Relaxed surfaces of YFe2Ge2 (I4/mmm)

Miller indices refer to the conventional cell with roughly a = 4.0 Å, c = 9.9 Å. A slab's termination, or an adsorbate's site, needn't be the most stable one. Unless it was free, the lattice is the bulk crystal's, which may come from another functional.

A (103) slab (20 Fe, 20 Ge and 10 Y atoms), relaxed in PBEsol:
50
Lattice="7.8424 0 0 1.7857 7.7584 0 0 0 26.8085" pbc="T T F"
Ge 3.966 3.867 7.849
Ge 7.887 3.867 7.849
Fe 3.846 6.167 8.051
Fe 7.767 6.167 8.051
Y 2.037 1.842 8.445
Y 5.958 1.842 8.445
Ge 1.882 7.353 8.413
Ge 5.803 7.353 8.413
Fe 1.987 4.944 8.872
Fe 5.908 4.944 8.872
Fe 3.977 3.467 10.21
Fe 7.898 3.467 10.21
Ge 4.053 1.141 10.547
Ge 7.974 1.141 10.547
Y 3.921 6.617 10.877
Y 7.842 6.617 10.877
Ge 2.016 4.295 11.135
Ge 5.937 4.295 11.135
Fe 2.094 1.992 11.478
Fe 6.016 1.992 11.478
Fe 0.178 0.494 12.777
Fe 4.099 0.494 12.777
Ge 2.017 5.945 13.104
Ge 5.939 5.945 13.104
Y 4.038 3.636 13.404
Y 7.959 3.636 13.404
Ge 2.137 1.327 13.705
Ge 6.058 1.327 13.705
Fe 3.976 6.779 14.031
Fe 7.898 6.779 14.031
Fe 2.06 5.28 15.331
Fe 5.981 5.28 15.331
Ge 2.138 2.977 15.674
Ge 6.06 2.977 15.674
Y 0.233 0.655 15.932
Y 4.154 0.655 15.932
Ge 4.023 6.132 16.262
Ge 7.944 6.132 16.262
Fe 4.099 3.805 16.598
Fe 8.02 3.805 16.598
Fe 2.168 2.329 17.936
Fe 6.089 2.329 17.936
Y 2.118 5.43 18.363
Y 6.039 5.43 18.363
Ge 4.058 7.678 18.395
Ge 7.979 7.678 18.395
Fe 0.309 1.106 18.757
Fe 4.23 1.106 18.757
Ge 4.11 3.405 18.959
Ge 8.031 3.405 18.959

A (001) slab (12 Fe, 12 Ge and 6 Y atoms), relaxed in PBEsol with the first 10 atoms held:
30
Lattice="5.4624 0 0 0 5.6272 0 0 0 29.2098" pbc="T T F"
Ge 2.731 0 12.712
Ge 0 2.814 12.712
Fe 1.366 1.407 13.966
Fe 4.097 1.407 13.966
Fe 1.366 4.22 13.966
Fe 4.097 4.22 13.966
Ge 0 0 15.22
Ge 2.731 2.814 15.22
Y 2.731 0 16.497
Y 0 2.814 16.497
Ge 0 0 7.759
Ge 2.731 2.814 7.759
Fe 1.366 1.407 8.949
Fe 4.097 1.407 8.949
Fe 1.366 4.22 8.949
Fe 4.097 4.22 8.949
Ge 2.731 0 10.155
Ge 0 2.814 10.155
Y 0 0 11.409
Y 2.731 2.814 11.409
Ge 0 0 17.785
Ge 2.731 2.814 17.785
Fe 1.366 1.407 19.043
Fe 4.097 1.407 19.043
Fe 1.366 4.22 19.043
Fe 4.097 4.22 19.043
Ge 2.731 0 20.409
Ge 0 2.814 20.409
Y 0 0 21.161
Y 2.731 2.814 21.161

A (105) slab (24 Fe, 24 Ge and 12 Y atoms), relaxed in PBEsol:
60
Lattice="7.8424 0 0 -2.252 11.0291 0 0 0 26.0941" pbc="T T F"
Ge 5.767 2.107 7.771
Ge 1.992 2.185 7.944
Y -0.009 0.167 8.031
Fe 5.74 4.343 8.422
Fe 1.781 4.428 8.37
Fe -0.082 3.013 8.962
Fe 3.937 2.968 9.038
Ge 3.764 5.408 9.052
Ge -0.168 5.461 9.056
Ge -0.208 9.72 9.419
Y 5.702 7.594 9.623
Ge 3.664 9.813 9.615
Y 1.803 7.598 9.651
Fe 5.82 1.138 9.886
Fe 1.996 0.989 9.951
Fe 1.638 10.435 10.749
Fe 5.708 10.394 10.796
Ge -0.016 1.711 10.924
Ge 3.911 1.748 11.035
Y 1.879 4.064 11.211
Y 5.817 4.095 11.281
Ge -0.116 6.412 11.508
Ge 3.808 6.384 11.486
Fe -0.175 8.786 11.647
Fe 3.799 8.732 11.721
Fe 1.861 6.965 12.6
Fe 5.763 6.994 12.601
Ge 1.802 9.274 12.792
Ge 5.732 9.311 12.866
Y 5.943 0.557 12.979
Y 2.016 0.614 13.114
Ge -0.025 2.888 13.227
Ge 3.904 2.926 13.301
Fe -0.056 5.206 13.492
Fe 3.846 5.234 13.493
Fe 5.882 3.413 14.446
Fe 1.907 3.468 14.372
Ge 1.899 5.816 14.607
Ge 5.823 5.788 14.586
Y -0.111 8.105 14.812
Y 3.827 8.136 14.882
Ge 1.796 10.451 15.058
Ge -2.12 10.488 15.169
Fe -0.001 1.805 15.297
Fe 4.069 1.765 15.345
Fe 5.963 0.182 16.142
Fe 2.138 0.033 16.207
Y 3.904 4.602 16.442
Ge 2.043 2.387 16.478
Y 0.005 4.606 16.47
Ge 5.915 2.479 16.674
Ge 5.875 6.738 17.037
Ge 1.943 6.792 17.041
Fe 1.77 9.232 17.055
Fe 5.789 9.187 17.131
Fe 3.925 7.772 17.724
Fe -0.033 7.858 17.671
Y 0.125 1.004 18.062
Ge 3.715 10.015 18.15
Ge -0.06 10.093 18.322

A (102) slab (28 Fe, 28 Ge and 14 Y atoms), relaxed in PBEsol:
70
Lattice="7.8424 0 0 -0.2332 12.8046 0 0 0 26.147" pbc="T T F"
Fe 1.842 12.212 8.043
Y 6.037 2.919 8.055
Fe 5.764 12.261 8.051
Ge 0.141 0.668 8.238
Ge 4.012 0.673 8.221
Ge 5.886 9.954 8.322
Ge 1.974 9.942 8.36
Fe -0.034 11.188 9.123
Fe 3.938 11.197 9.127
Y 0.025 8.088 9.337
Y 3.956 8.086 9.339
Ge 5.927 5.901 9.636
Fe 0.035 4.704 9.685
Fe 3.968 4.715 9.676
Ge 1.998 5.923 9.732
Ge 3.995 2.445 10.004
Ge 0.248 2.452 10.011
Fe 6.019 3.633 10.661
Fe 1.977 10.03 10.74
Fe 5.882 10.022 10.726
Y 2.148 0.345 10.761
Y 6.068 0.418 10.789
Fe 2.112 3.71 10.751
Ge 2.039 7.83 11.55
Ge 5.958 7.823 11.537
Ge 0.001 10.99 11.466
Ge 3.933 11.013 11.483
Fe 0.183 2.41 12.325
Fe 4.089 2.404 12.312
Y 0.126 5.656 12.345
Y 4.034 5.66 12.344
Fe 0.074 8.817 12.285
Fe 4.006 8.832 12.292
Ge 6.051 3.389 13.02
Ge 0.231 0.208 13.08
Ge 4.159 0.227 13.125
Ge 2.137 3.409 13.064
Fe 2.185 1.206 13.819
Fe 6.122 1.212 13.833
Y 2.009 10.765 13.8
Y 5.943 10.76 13.8
Fe 2.061 7.604 13.86
Fe 5.971 7.589 13.852
Ge 0.096 8.59 14.595
Ge 4.019 8.598 14.607
Ge 2.133 5.43 14.679
Ge 6.045 5.408 14.662
Y 4.142 3.199 15.356
Y 0.22 3.271 15.384
Fe 0.158 6.391 15.405
Fe 4.095 6.399 15.419
Fe 0.023 12.711 15.394
Fe 3.958 12.788 15.484
Ge 2.12 1.164 16.133
Ge 6.215 1.171 16.14
Ge 0.137 10.498 16.413
Ge 4.05 10.52 16.509
Fe 2.1 11.717 16.46
Fe 6.009 11.706 16.468
Y 2.109 8.333 16.808
Y 6.021 8.334 16.806
Fe 2.169 5.233 17.021
Fe 6.039 5.223 17.017
Ge 0.161 6.479 17.784
Ge 4.091 6.467 17.822
Ge 2.227 2.948 17.907
Ge 6.198 2.943 17.924
Y 4.173 0.697 18.089
Fe 0.293 4.208 18.102
Fe 4.213 4.16 18.094
